Relaxed surfaces of IrAl2O6 (P42/mnm)

Miller indices refer to the conventional cell with roughly a = 4.4 Å, c = 8.7 Å. A slab's termination, or an adsorbate's site, needn't be the most stable one. Unless it was free, the lattice is the bulk crystal's, which may come from another functional.

A (110) slab (16 Al, 8 Ir and 48 O atoms), relaxed in r2SCAN:
72
Lattice="6.2204 0 0 0 8.8126 0 0 0 27.4196" pbc="T T F"
O 3.11 4.406 7.157
O 0 1.491 7.813
O 0 7.322 7.813
Ir 0 0 8.884
O 1.965 0 8.898
O 4.256 0 8.898
O 1.872 2.85 8.928
O 4.348 2.85 8.928
Ir 3.11 4.406 8.871
O 1.872 5.963 8.928
O 4.348 5.963 8.928
Al 3.11 1.441 9.201
Al 0 2.793 9.224
Al 0 6.019 9.224
Al 3.11 7.372 9.201
O 0 4.406 10.079
O 0 1.392 10.315
O 0 7.421 10.315
O 3.11 4.406 10.808
O 3.11 1.507 10.981
O 3.11 7.306 10.981
O 1.235 2.916 12.108
O 4.985 2.916 12.108
Ir 0 4.406 12.141
O 1.235 5.896 12.108
O 4.985 5.896 12.108
O 1.234 0 12.205
Ir 3.11 0 12.218
O 4.986 0 12.205
Al 0 1.474 12.155
Al 3.11 2.956 12.152
Al 3.11 5.857 12.152
Al 0 7.338 12.155
O 3.11 1.528 13.413
O 3.11 4.406 13.366
O 3.11 7.284 13.413
O 0 1.528 14.007
O 0 7.284 14.007
O 0 4.406 14.054
Ir 0 0 15.202
O 1.876 0 15.214
O 4.345 0 15.214
Al 3.11 1.474 15.265
O 1.875 2.916 15.312
O 4.346 2.916 15.312
Al 0 2.956 15.268
Ir 3.11 4.406 15.278
Al 0 5.857 15.268
O 1.875 5.897 15.312
O 4.346 5.897 15.312
Al 3.11 7.338 15.265
O 0 1.507 16.438
O 0 7.306 16.438
O 0 4.406 16.612
O 3.11 1.392 17.104
O 3.11 7.421 17.104
O 3.11 4.406 17.34
Al 0 1.441 18.219
Al 3.11 2.793 18.195
Al 3.11 6.019 18.195
Al 0 7.372 18.219
O 1.145 0 18.522
Ir 3.11 0 18.535
O 5.075 0 18.522
O 1.238 2.85 18.491
O 4.982 2.85 18.491
Ir 0 4.406 18.549
O 1.238 5.963 18.491
O 4.982 5.963 18.491
O 3.11 1.491 19.607
O 3.11 7.322 19.607
O 0 4.406 20.263
